Relaxed surfaces of Au3Pt13Zr4 (C2/m)

Miller indices refer to the conventional cell with roughly a = 9.9 Å, b = 5.7 Å, c = 23.4 Å, beta = 90.0°. A slab's termination, or an adsorbate's site, needn't be the most stable one. Unless it was free, the lattice is the bulk crystal's, which may come from another functional.

A (001) slab (6 Au, 26 Pt and 8 Zr atoms), relaxed in r2SCAN:
40
Lattice="5.6915 0 0 2.8458 4.945 0 0 0 35.9642" pbc="T T F"
Au 2.846 1.626 7.404
Au 4.264 4.106 7.499
Au 7.119 4.106 7.499
Pt 5.692 1.593 7.655
Pt 2.846 0.083 9.906
Zr 5.692 0.099 9.907
Pt 4.261 2.565 9.901
Pt 7.122 2.565 9.901
Zr 5.692 3.369 12.119
Pt 1.445 0.909 12.204
Pt 4.247 0.909 12.204
Pt 2.846 3.322 12.198
Zr 5.692 0.064 14.446
Pt 2.846 0.057 14.528
Pt 4.274 2.543 14.524
Pt 7.109 2.543 14.524
Zr 2.846 1.711 16.824
Pt 5.692 1.71 16.826
Pt 4.268 4.183 16.829
Pt 7.115 4.183 16.829
Pt 1.422 0.885 19.135
Pt 4.269 0.885 19.135
Pt 2.846 3.358 19.139
Zr 5.692 3.357 19.14
Pt 2.846 0.066 21.437
Pt 4.264 2.525 21.441
Pt 7.12 2.525 21.441
Zr 5.692 0.059 21.518
Zr 2.846 1.699 23.845
Pt 5.692 1.746 23.766
Pt 4.291 4.159 23.76
Pt 7.093 4.159 23.76
Pt 2.846 0.04 26.058
Zr 5.692 0.024 26.057
Pt 4.276 2.503 26.063
Pt 7.107 2.503 26.063
Pt 2.846 3.475 28.309
Au 1.418 0.962 28.466
Au 4.273 0.962 28.466
Au 5.692 3.442 28.56
